Relaxed point defects in Ag2TiS3 (P3)

Each is one defect in a periodic cell, named by the atoms that it adds and removes. Nearby atoms may have rearranged, and its site needn't be the most stable one. Unless it was free, the lattice is the bulk crystal's, which may come from another functional.

Cl in place of one S atom (Ag24ClS35Ti12, charge +1), relaxed in r2SCAN+rVV10:
72
Lattice="9.6674 5.5815 0 0 11.1629 0 0 0 13.0632" pbc="T T T"
Ag 3.22 5.588 0.001
Ti 6.486 7.495 1.031
Ti 3.22 13.019 1.085
Ti 9.606 13.038 1.084
Ti 9.624 9.447 1.321
Ti 3.268 9.276 1.456
Ti 6.406 14.796 1.471
S 7.33 5.596 2.504
S 1.11 9.1 2.534
Cl 1.167 2.032 2.658
S 4.359 3.442 2.701
S 0.801 5.598 2.671
S 4.52 7.693 2.7
S 7.661 8.992 2.652
S 3.964 11.23 2.687
S 7.701 13.23 2.72
Ag 5.15 5.564 4.043
Ag 2.453 4.36 4.096
Ag 2.423 7.367 4.094
Ag 5.562 9.719 4.057
Ag 8.218 11.054 4.091
Ag 5.605 12.707 4.103
Ag 8.761 15.295 4.058
Ag 8.23 7.03 4.301
Ag 2.04 10.55 4.285
S 1.921 3.47 6.353
S 5.747 5.53 6.441
S 5.141 9.027 6.424
S 8.38 14.576 6.396
S 2.019 7.752 6.492
Ag 0.012 11.124 6.451
S 8.938 11.088 6.458
Ag 6.448 11.153 6.547
S 5.247 13.329 6.469
Ag 3.27 5.613 6.592
S 8.487 7.707 6.589
S 2.473 11.129 6.571
Ti 3.19 1.969 7.594
Ti 9.623 13.004 7.603
Ti 6.37 7.465 7.653
Ti 0.084 3.717 8.021
Ti 6.516 14.869 7.984
Ti 3.283 9.298 8.077
S 4.408 3.479 9.158
S 0.767 5.637 9.237
S 7.208 5.617 9.215
S 1.189 9.015 9.186
S 7.635 9.033 9.172
S 4.028 11.23 9.201
S 7.746 13.271 9.248
S 1.332 2.116 9.258
S 4.496 7.624 9.264
Ag 8.852 7.117 10.531
Ag 2.345 4.135 10.618
Ag 2.36 7.139 10.637
Ag 5.519 9.68 10.552
Ag 1.8 11.044 10.608
Ag 8.119 11.076 10.577
Ag 5.605 12.744 10.573
Ag 8.793 15.292 10.601
Ag 5.01 5.457 10.686
S 8.475 7.774 12.904
S 5.128 9.001 12.905
S 8.832 11.146 12.95
S 5.192 13.361 12.944
S 8.342 14.577 12.939
S 1.921 3.452 12.983
S 5.694 5.522 13.047
Ag 9.649 5.576 13.027
S 1.989 7.741 13.007
S 2.487 11.125 12.988
Ag 6.326 11.159 13.042

Cl in place of one S atom (Ag24ClS35Ti12, atomic moments summing to 0.8 μB), loosely relaxed in r2SCAN+rVV10:
72
Lattice="9.6674 5.5815 0 0 11.1629 0 0 0 13.0632" pbc="T T T"
Ag 3.221 5.602 0.015
Ag 0.01 11.126 0.032
Ti 6.516 7.524 1.035
Ti 3.228 1.906 1.117
Ti 9.621 12.794 1.218
Ti 9.617 9.518 1.303
Ti 6.521 14.817 1.347
Ti 3.221 9.258 1.447
S 7.269 5.624 2.536
S 1.076 9.146 2.496
Cl 1.169 2.04 2.662
S 4.418 3.429 2.678
S 4.503 7.709 2.697
S 7.653 9.036 2.657
S 3.982 11.223 2.657
S 7.686 13.228 2.736
S 0.858 5.589 2.775
Ag 8.752 15.325 4.026
Ag 2.53 4.284 4.099
Ag 5.115 5.586 4.054
Ag 2.392 7.393 4.071
Ag 5.544 9.71 4.065
Ag 8.198 11.082 4.106
Ag 5.579 12.667 4.114
Ag 8.259 7.071 4.273
Ag 2.048 10.547 4.254
S 1.915 3.462 6.363
S 5.733 5.535 6.445
S 5.149 9.011 6.432
Ag 0.035 11.138 6.402
S 8.386 14.587 6.369
S 2.007 7.76 6.482
S 2.492 11.129 6.545
S 8.922 11.095 6.472
S 5.233 13.322 6.473
Ag 3.25 5.617 6.576
S 8.486 7.706 6.58
Ag 6.432 11.145 6.557
Ti 3.169 1.968 7.624
Ti 9.611 13.021 7.61
Ti 6.386 7.45 7.667
Ti 6.519 14.863 7.932
Ti 0.075 3.725 8.019
Ti 3.274 9.287 8.054
S 4.413 3.485 9.146
S 0.785 5.642 9.22
S 7.216 5.597 9.208
S 1.177 9.031 9.173
S 7.646 9.001 9.191
S 4.008 11.221 9.196
S 7.739 13.289 9.238
S 1.316 2.114 9.264
S 4.486 7.629 9.262
Ag 8.101 11.087 10.519
Ag 2.363 4.142 10.613
Ag 8.856 7.056 10.568
Ag 5.512 9.684 10.557
Ag 1.787 11.036 10.64
Ag 5.584 12.724 10.564
Ag 5.006 5.465 10.681
Ag 2.355 7.158 10.656
Ag 8.797 15.265 10.657
S 8.497 7.742 12.928
S 5.123 9.001 12.909
S 8.808 11.149 12.871
S 5.189 13.392 12.922
S 1.924 3.472 12.974
S 5.694 5.554 13.034
S 1.953 7.727 13.028
S 2.515 11.153 12.998
Ag 6.306 11.179 13.036
S 8.398 14.545 12.982
